Relaxed structures from a DFT study of Ti on Hf's site in HfZrO4 (Pc)

They can include metastable forms and reference structures, such as a clean host or a free molecule. Learned potentials proposed many of the starting structures, and made any amorphous part.

A periodic cell (Hf23O96TiZr24, charge -2, net moment 2 μB), relaxed in DD-r2SCAN (20.5% exact exchange):
144
Lattice="-5.2573 -10.0683 5.0593 -5.2122 5.0342 -10.1186 5.2723 -5.0342 -10.1186" pbc="T T T"
Zr -0.092 -1.168 -17.689
O -1.35 -4.847 -16.432
O -1.381 0.184 -16.433
O -0.685 -2.171 -15.875
Hf -2.399 -6.209 -15.165
Hf 0.243 -3.848 -15.175
Hf -2.413 -1.17 -15.177
O -3.784 -5.217 -13.914
O -1.172 -4.853 -13.907
O -3.802 -0.193 -13.914
O -1.203 0.206 -13.924
O -4.506 -7.901 -13.371
O -4.514 -2.875 -13.356
O -1.896 -2.153 -13.362
O -1.894 -7.203 -13.347
O 0.716 -2.888 -13.338
Zr -0.11 -1.158 -12.665
Zr -2.744 1.18 -12.652
Zr -2.728 -8.93 -12.605
Zr -5.353 -6.225 -12.637
Zr -0.124 -6.213 -12.634
Zr -2.734 -3.852 -12.643
Zr 2.505 -3.837 -12.642
O -4.043 -10.185 -11.425
O -1.266 -9.793 -11.403
O -3.985 -5.213 -11.375
O 1.255 -5.223 -11.367
O -1.367 -4.835 -11.368
O 3.88 -4.846 -11.371
O -3.978 -0.189 -11.373
O -1.362 0.195 -11.382
O -3.314 2.187 -10.851
O -3.299 -7.869 -10.817
O -5.928 -7.214 -10.825
O -0.662 -7.176 -10.783
O 1.947 -2.866 -10.791
O -3.299 -2.846 -10.819
O -5.916 -2.172 -10.821
O -0.677 -2.174 -10.814
Ti -2.39 -11.226 -10.072
Hf -5.028 -8.919 -10.115
Hf 0.183 -8.924 -10.121
Hf -2.411 -6.206 -10.103
Hf 2.821 -6.209 -10.114
Hf -5.034 -3.859 -10.118
Hf 0.202 -3.86 -10.115
Hf -2.407 -1.155 -10.106
Hf -5.03 1.173 -10.112
O -3.8 -5.204 -8.859
O 1.44 -5.223 -8.853
O -6.422 -4.842 -8.866
O 4.064 -4.844 -8.853
O -6.425 0.189 -8.86
O -1.153 0.168 -8.863
O -3.885 -10.244 -8.833
O -1.18 -9.809 -8.802
O -1.179 -4.835 -8.848
O -3.795 -0.172 -8.847
O -4.522 -7.88 -8.319
O 0.718 -7.9 -8.288
O -7.158 -7.187 -8.307
O -1.923 -7.174 -8.281
O 3.325 -7.195 -8.303
O -4.532 -2.87 -8.3
O 0.706 -2.879 -8.293
O -7.149 -2.156 -8.302
O -1.915 -2.164 -8.3
O -4.54 2.174 -8.325
O -1.877 -12.237 -8.198
Zr -0.168 -11.24 -7.596
Zr -2.764 -8.932 -7.624
Zr 2.479 -8.891 -7.583
Zr -5.375 -6.212 -7.595
Zr -0.145 -6.225 -7.584
Zr -8.007 -3.85 -7.597
Zr -2.756 -3.855 -7.578
Zr 2.482 -3.859 -7.583
Zr -5.375 -1.171 -7.582
Zr -0.138 -1.177 -7.584
Zr -2.765 1.229 -7.522
O -3.996 -10.264 -6.302
O 1.242 -10.257 -6.313
O -1.384 -9.873 -6.292
O -9.247 -5.216 -6.326
O -4.01 -5.226 -6.318
O 1.227 -5.222 -6.314
O -1.393 -4.853 -6.308
O -6.624 -4.841 -6.33
O -4.011 -0.236 -6.304
O -1.39 0.148 -6.318
O -3.314 -7.893 -5.772
O 1.918 -7.892 -5.759
O -5.938 -7.219 -5.795
O -8.555 -2.856 -5.774
O -3.319 -2.871 -5.755
O 1.915 -2.855 -5.76
O -5.942 -2.186 -5.759
O -0.707 -2.196 -5.765
O -3.368 2.13 -5.802
O -0.677 -12.23 -5.717
O -0.69 -7.208 -5.746
Hf -2.426 -11.24 -5.051
Hf -5.045 -8.89 -5.052
Hf 0.185 -8.909 -5.057
Hf -7.672 -6.201 -5.077
Hf -2.445 -6.217 -5.055
Hf 0.177 -3.87 -5.058
Hf -2.445 -1.176 -5.053
Hf 0.197 -13.928 -5.048
Hf -5.062 -3.874 -5.049
O -3.805 -10.261 -3.79
O -1.189 -9.883 -3.785
O -9.052 -5.229 -3.814
O -3.816 -5.215 -3.802
O -6.452 -4.862 -3.818
O -1.199 -4.848 -3.794
O -3.819 -0.193 -3.792
O -1.197 0.184 -3.801
O -4.516 -7.899 -3.267
O -7.153 -7.225 -3.319
O -1.929 -12.226 -3.224
O -1.916 -7.193 -3.238
O -4.549 -2.875 -3.241
O 0.69 -2.877 -3.249
O -1.926 -2.165 -3.239
Zr -2.771 -8.889 -2.523
Zr -5.433 -6.223 -2.491
Zr -0.146 -6.21 -2.526
Zr -2.777 -3.865 -2.522
Zr -0.153 -1.175 -2.527
O -4.021 -10.256 -1.258
O -1.391 -9.878 -1.254
O -3.981 -5.249 -1.254
O -1.382 -4.843 -1.257
O -5.935 -7.286 -0.806
O -3.306 -7.908 -0.694
O -3.337 -2.859 -0.708
O -0.716 -2.18 -0.708
Hf -2.447 -11.237 -0.003
Hf -5.085 -8.887 -0.007
Hf -2.449 -6.203 0
O -3.829 -10.267 1.262
O -3.837 -5.22 1.256
O -4.551 -7.901 1.795

A periodic cell (Hf23O96TiZr24), relaxed in r2SCAN:
144
Lattice="-5.2808 -10.1022 5.078 -5.2348 5.0511 -10.1561 5.2962 -5.0511 -10.1561" pbc="T T T"
Zr -0.085 -1.189 -17.774
O -1.407 -4.901 -16.529
O -1.357 0.114 -16.475
O -0.633 -2.324 -15.883
Hf -2.403 -6.203 -15.245
Ti 0.266 -3.802 -15.198
Hf -2.422 -1.199 -15.205
O -3.784 -5.231 -13.968
O -1.109 -4.81 -14.035
O -3.791 -0.193 -13.966
O -1.154 0.181 -13.959
O 0.713 -2.898 -13.486
O -4.528 -7.93 -13.415
O -1.897 -7.187 -13.412
O -4.535 -2.879 -13.419
O -1.915 -2.145 -13.38
Zr -2.741 -8.9 -12.69
Zr -5.382 -6.233 -12.69
Zr -0.106 -6.197 -12.731
Zr -2.743 -3.864 -12.699
Zr 2.517 -3.876 -12.701
Zr -0.111 -1.191 -12.687
Zr -2.746 1.181 -12.688
O -4.012 -10.304 -11.402
O -1.381 -9.913 -11.409
O -4.007 -5.241 -11.413
O 1.259 -5.238 -11.409
O -1.368 -4.858 -11.439
O 3.886 -4.863 -11.406
O -4.008 -0.193 -11.402
O -1.375 0.187 -11.407
O -3.321 -7.915 -10.862
O -5.964 -7.268 -10.881
O -0.686 -7.237 -10.878
O -3.318 -2.863 -10.862
O 1.926 -2.843 -10.9
O -5.96 -2.198 -10.877
O -0.687 -2.193 -10.864
O -3.318 2.192 -10.869
Hf 0.2 -8.915 -10.155
Hf -2.418 -6.224 -10.167
Hf 0.21 -3.876 -10.153
Hf -5.058 1.172 -10.155
Hf -2.43 -11.275 -10.145
Hf -5.059 -8.934 -10.147
Hf 2.841 -6.228 -10.146
Hf -5.058 -3.871 -10.148
Hf -2.428 -1.174 -10.148
O -3.81 -10.292 -8.879
O -1.181 -9.912 -8.887
O -3.81 -5.243 -8.889
O 1.465 -5.233 -8.884
O -6.441 -4.87 -8.887
O -1.178 -4.863 -8.902
O 4.099 -4.865 -8.877
O -3.808 -0.192 -8.858
O -6.441 0.191 -8.9
O -1.181 0.191 -8.879
O -4.546 2.177 -8.351
O -1.926 -12.267 -8.333
O -4.555 -7.934 -8.34
O 0.71 -7.927 -8.341
O -7.181 -7.225 -8.338
O -1.921 -7.216 -8.344
O 3.356 -7.215 -8.315
O -4.556 -2.877 -8.338
O 0.725 -2.884 -8.337
O -7.182 -2.169 -8.346
O -1.911 -2.172 -8.341
Zr -0.136 -11.283 -7.612
Zr -2.767 -8.912 -7.608
Zr 2.504 -8.928 -7.613
Zr -5.397 -6.233 -7.608
Zr -0.134 -6.231 -7.615
Zr -8.027 -3.859 -7.608
Zr -2.776 -3.863 -7.62
Zr 2.508 -3.876 -7.596
Zr -5.406 -1.158 -7.583
Zr -0.138 -1.187 -7.608
Zr -2.787 1.189 -7.582
O -4.031 -10.285 -6.329
O 1.217 -10.281 -6.333
O -1.403 -9.914 -6.33
O -9.291 -5.237 -6.326
O -4.026 -5.23 -6.332
O 1.236 -5.241 -6.329
O -6.661 -4.868 -6.331
O -1.398 -4.857 -6.339
O -4.097 -0.107 -6.277
O -1.414 0.178 -6.327
O -0.711 -12.295 -5.786
O -3.343 -7.903 -5.788
O 1.932 -7.911 -5.782
O -5.971 -7.241 -5.777
O -0.708 -7.242 -5.793
O 1.934 -2.867 -5.782
O -8.607 -2.849 -5.791
O -3.351 -2.83 -5.808
O -5.979 -2.205 -5.789
O -0.705 -2.19 -5.781
O -3.364 2.178 -5.739
Hf 0.192 -13.972 -5.075
Hf -2.448 -11.278 -5.076
Hf -5.081 -8.929 -5.068
Hf 0.182 -8.926 -5.075
Hf -7.712 -6.227 -5.07
Hf -2.445 -6.221 -5.078
Hf -5.078 -3.873 -5.075
Hf 0.184 -3.874 -5.077
Hf -2.462 -1.163 -5.063
O -3.825 -10.289 -3.805
O -1.191 -9.917 -3.807
O -9.092 -5.236 -3.799
O -3.827 -5.237 -3.809
O -6.462 -4.855 -3.806
O -1.194 -4.863 -3.812
O -3.818 -0.18 -3.799
O -1.189 0.189 -3.804
O -1.933 -12.281 -3.266
O -4.57 -7.933 -3.253
O -1.935 -7.221 -3.265
O -4.561 -2.872 -3.267
O 0.699 -2.889 -3.255
O -1.933 -2.166 -3.257
O -7.212 -7.215 -3.242
Zr -2.783 -8.917 -2.53
Zr -5.419 -6.232 -2.531
Zr -0.152 -6.236 -2.533
Zr -2.785 -3.865 -2.532
Zr -0.144 -1.185 -2.53
O -1.41 -9.924 -1.253
O -4.046 -5.235 -1.255
O -1.407 -4.864 -1.261
O -4.046 -10.291 -1.25
O -3.358 -7.908 -0.708
O -6.002 -7.253 -0.71
O -3.344 -2.861 -0.7
O -0.717 -2.193 -0.703
Hf -2.459 -11.277 0.007
Hf -5.092 -8.928 0.007
Hf -2.458 -6.224 0.004
O -3.838 -10.291 1.274
O -3.844 -5.242 1.268
O -4.586 -7.934 1.818

A periodic cell (Hf23O96TiZr24, charge -1, net moment 1 μB), relaxed in r2SCAN:
144
Lattice="-5.2808 -10.1022 5.078 -5.2348 5.0511 -10.1561 5.2962 -5.0511 -10.1561" pbc="T T T"
Zr -0.089 -1.172 -17.757
O -1.361 -4.86 -16.49
O -1.379 0.186 -16.489
O -0.685 -2.184 -15.935
Hf -2.408 -6.227 -15.225
Hf 0.245 -3.848 -15.229
Hf -2.42 -1.174 -15.234
O -3.793 -5.235 -13.965
O -1.162 -4.86 -13.965
O -3.803 -0.192 -13.963
O -1.177 0.197 -13.969
O -4.532 -7.929 -13.425
O -1.906 -7.222 -13.406
O -4.537 -2.883 -13.411
O 0.719 -2.901 -13.388
O -1.905 -2.162 -13.414
Zr -2.744 -8.949 -12.658
Zr -5.377 -6.244 -12.683
Zr -0.123 -6.232 -12.693
Zr -2.746 -3.864 -12.691
Zr 2.519 -3.857 -12.693
Zr -0.109 -1.172 -12.706
Zr -2.751 1.183 -12.694
O -4.04 -10.248 -11.443
O -1.372 -9.935 -11.396
O -4.008 -5.233 -11.411
O 1.256 -5.239 -11.41
O -1.376 -4.861 -11.409
O 3.887 -4.866 -11.412
O -4.005 -0.188 -11.407
O -1.372 0.193 -11.414
O -3.323 -7.897 -10.859
O -5.954 -7.248 -10.864
O -0.688 -7.243 -10.861
O -3.318 -2.854 -10.858
O 1.95 -2.861 -10.858
O -5.952 -2.189 -10.863
O -0.685 -2.186 -10.857
O -3.325 2.199 -10.878
Hf -5.046 -8.952 -10.158
Hf 0.18 -8.949 -10.158
Hf 2.834 -6.232 -10.153
Hf -5.058 -3.873 -10.153
Hf 0.205 -3.873 -10.157
Ti -2.374 -11.302 -10.091
Hf -2.425 -6.227 -10.149
Hf -2.422 -1.163 -10.144
Hf -5.054 1.177 -10.148
O -3.832 -10.316 -8.893
O -1.188 -9.883 -8.863
O -3.813 -5.236 -8.888
O 1.453 -5.242 -8.887
O -6.443 -4.861 -8.889
O -1.177 -4.859 -8.886
O 4.089 -4.862 -8.887
O -3.806 -0.177 -8.874
O -6.446 0.19 -8.889
O -1.166 0.183 -8.887
O -1.923 -12.252 -8.348
O -4.549 -7.937 -8.339
O 0.707 -7.938 -8.335
O -7.188 -7.214 -8.335
O -1.927 -7.212 -8.329
O 3.338 -7.218 -8.334
O -4.555 -2.88 -8.334
O 0.712 -2.885 -8.336
O -7.185 -2.164 -8.336
O -1.921 -2.17 -8.333
O -4.56 2.176 -8.345
Zr -0.148 -11.275 -7.626
Zr -2.773 -8.952 -7.646
Zr 2.496 -8.918 -7.614
Zr -5.396 -6.239 -7.618
Zr -0.14 -6.243 -7.614
Zr -8.037 -3.864 -7.619
Zr -2.767 -3.868 -7.611
Zr 2.498 -3.872 -7.614
Zr -5.395 -1.173 -7.607
Zr -0.135 -1.181 -7.613
Zr -2.768 1.225 -7.566
O -4.021 -10.293 -6.333
O 1.238 -10.291 -6.335
O -1.393 -9.912 -6.326
O -9.293 -5.234 -6.339
O -4.029 -5.241 -6.335
O 1.233 -5.239 -6.334
O -6.657 -4.858 -6.337
O -1.4 -4.867 -6.331
O -4.028 -0.19 -6.32
O -1.395 0.165 -6.333
O -0.707 -12.297 -5.794
O -3.334 -7.915 -5.787
O 1.924 -7.912 -5.786
O -5.966 -7.242 -5.798
O -0.699 -7.239 -5.775
O -8.601 -2.857 -5.794
O -3.339 -2.863 -5.785
O 1.925 -2.86 -5.785
O -5.967 -2.191 -5.782
O -0.707 -2.2 -5.785
O -3.349 2.215 -5.8
Hf 0.194 -13.975 -5.073
Hf -2.439 -11.276 -5.074
Hf -5.071 -8.924 -5.075
Hf 0.188 -8.933 -5.076
Hf -7.707 -6.222 -5.086
Hf -2.451 -6.234 -5.076
Hf -5.08 -3.882 -5.071
Hf 0.183 -3.88 -5.077
Hf -2.448 -1.178 -5.073
O -3.821 -10.294 -3.809
O -1.189 -9.918 -3.804
O -9.086 -5.241 -3.82
O -3.827 -5.238 -3.811
O -6.462 -4.863 -3.806
O -1.196 -4.863 -3.808
O -3.82 -0.187 -3.804
O -1.195 0.19 -3.809
O -1.934 -12.272 -3.256
O -4.561 -7.936 -3.26
O -7.197 -7.227 -3.298
O -1.933 -7.218 -3.254
O -4.567 -2.881 -3.26
O 0.696 -2.886 -3.261
O -1.935 -2.17 -3.256
Zr -2.783 -8.92 -2.534
Zr -5.44 -6.243 -2.511
Zr -0.148 -6.232 -2.535
Zr -2.787 -3.872 -2.532
Zr -0.149 -1.182 -2.536
O -4.043 -10.288 -1.257
O -1.407 -9.913 -1.253
O -4.035 -5.247 -1.256
O -1.404 -4.863 -1.255
O -3.348 -7.913 -0.704
O -6.002 -7.278 -0.75
O -3.358 -2.865 -0.706
O -0.721 -2.194 -0.709
Hf -2.457 -11.279 0
Hf -5.105 -8.919 -0.005
Hf -2.459 -6.224 0.001
O -3.841 -10.296 1.268
O -3.85 -5.243 1.264
O -4.588 -7.932 1.811

A periodic cell (Hf23O96TiZr24, charge -2, net moment 2 μB), relaxed in r2SCAN:
144
Lattice="-5.2808 -10.1022 5.078 -5.2348 5.0511 -10.1561 5.2962 -5.0511 -10.1561" pbc="T T T"
Zr -0.091 -1.171 -17.76
O -1.358 -4.861 -16.49
O -1.384 0.186 -16.491
O -0.686 -2.18 -15.931
Hf -2.407 -6.229 -15.224
Hf 0.248 -3.855 -15.23
Hf -2.42 -1.175 -15.236
O -3.795 -5.237 -13.965
O -1.171 -4.866 -13.959
O -3.812 -0.197 -13.964
O -1.199 0.209 -13.975
O -4.529 -7.931 -13.422
O -1.906 -7.226 -13.398
O -4.537 -2.887 -13.406
O 0.714 -2.901 -13.385
O -1.908 -2.159 -13.414
Zr -2.739 -8.963 -12.655
Zr -5.374 -6.246 -12.685
Zr -0.123 -6.233 -12.683
Zr -2.745 -3.865 -12.692
Zr 2.519 -3.847 -12.693
Zr -0.111 -1.163 -12.712
Zr -2.754 1.184 -12.7
O -4.051 -10.232 -11.458
O -1.283 -9.832 -11.422
O -4.006 -5.231 -11.413
O 1.258 -5.241 -11.406
O -1.376 -4.851 -11.407
O 3.893 -4.863 -11.41
O -3.999 -0.19 -11.409
O -1.372 0.196 -11.419
O -3.316 -7.894 -10.856
O -5.954 -7.243 -10.863
O -3.314 -2.852 -10.856
O -5.945 -2.184 -10.861
O -0.682 -2.184 -10.851
O -3.33 2.198 -10.89
O -0.666 -7.206 -10.824
O 1.954 -2.868 -10.836
Hf -5.047 -8.952 -10.157
Hf 0.188 -8.955 -10.16
Hf 2.834 -6.23 -10.155
Hf -5.055 -3.872 -10.157
Hf 0.205 -3.873 -10.156
Ti -2.38 -11.265 -10.105
Hf -2.419 -6.229 -10.142
Hf -2.417 -1.158 -10.143
Hf -5.05 1.177 -10.15
O -3.887 -10.301 -8.88
O -3.813 -5.225 -8.892
O 1.452 -5.243 -8.886
O -6.445 -4.857 -8.897
O 4.086 -4.857 -8.886
O -1.179 -4.848 -8.88
O -3.806 -0.174 -8.875
O -6.449 0.192 -8.891
O -1.154 0.172 -8.894
O -1.192 -9.836 -8.837
O -4.547 -7.917 -8.353
O -4.564 2.178 -8.351
O -1.894 -12.27 -8.272
O 0.716 -7.93 -8.319
O -7.192 -7.21 -8.339
O -1.936 -7.193 -8.312
O 3.336 -7.217 -8.333
O -4.556 -2.88 -8.332
O 0.708 -2.889 -8.327
O -7.184 -2.161 -8.333
O -1.926 -2.169 -8.329
Zr -2.777 -8.965 -7.657
Zr -0.168 -11.28 -7.632
Zr 2.492 -8.921 -7.613
Zr -5.396 -6.235 -7.626
Zr -0.146 -6.247 -7.614
Zr -8.04 -3.863 -7.627
Zr -2.767 -3.868 -7.609
Zr 2.495 -3.872 -7.615
Zr -5.396 -1.172 -7.611
Zr -0.136 -1.181 -7.614
Zr -2.775 1.237 -7.547
O -4.017 -10.297 -6.325
O 1.245 -10.293 -6.334
O -1.391 -9.906 -6.313
O -9.291 -5.234 -6.346
O -4.03 -5.243 -6.338
O 1.232 -5.24 -6.334
O -6.655 -4.857 -6.347
O -1.402 -4.868 -6.328
O -4.03 -0.225 -6.319
O -1.397 0.151 -6.336
O -0.69 -12.283 -5.753
O -3.33 -7.916 -5.791
O 1.927 -7.916 -5.778
O -5.965 -7.246 -5.815
O -0.693 -7.235 -5.765
O -8.595 -2.862 -5.793
O -3.336 -2.874 -5.775
O 1.924 -2.862 -5.78
O -5.968 -2.195 -5.779
O -0.709 -2.205 -5.784
O -3.37 2.164 -5.804
Hf 0.198 -13.975 -5.071
Hf -2.435 -11.276 -5.073
Hf -5.067 -8.92 -5.073
Hf 0.188 -8.94 -5.08
Hf -7.705 -6.223 -5.098
Hf -2.454 -6.239 -5.076
Hf -5.083 -3.888 -5.07
Hf 0.18 -3.883 -5.079
Hf -2.453 -1.18 -5.072
O -3.816 -10.298 -3.806
O -1.188 -9.915 -3.799
O -9.089 -5.251 -3.828
O -3.828 -5.234 -3.817
O -6.477 -4.875 -3.825
O -1.199 -4.862 -3.807
O -3.828 -0.194 -3.803
O -1.196 0.188 -3.813
O -4.543 -7.93 -3.277
O -7.191 -7.249 -3.335
O -1.929 -7.214 -3.251
O -4.572 -2.886 -3.254
O 0.69 -2.889 -3.262
O -1.937 -2.171 -3.251
O -1.939 -12.266 -3.241
Zr -2.783 -8.918 -2.535
Zr -5.459 -6.247 -2.499
Zr -0.146 -6.232 -2.537
Zr -2.789 -3.879 -2.534
Zr -0.152 -1.18 -2.538
O -4.041 -10.291 -1.26
O -1.401 -9.911 -1.255
O -4.004 -5.265 -1.257
O -1.392 -4.858 -1.257
O -5.974 -7.305 -0.796
O -3.327 -7.927 -0.698
O -3.353 -2.865 -0.709
O -0.719 -2.19 -0.707
Hf -2.456 -11.276 -0.005
Hf -5.106 -8.919 -0.009
Hf -2.459 -6.223 -0.003
O -3.842 -10.305 1.266
O -3.851 -5.24 1.26
O -4.573 -7.932 1.8
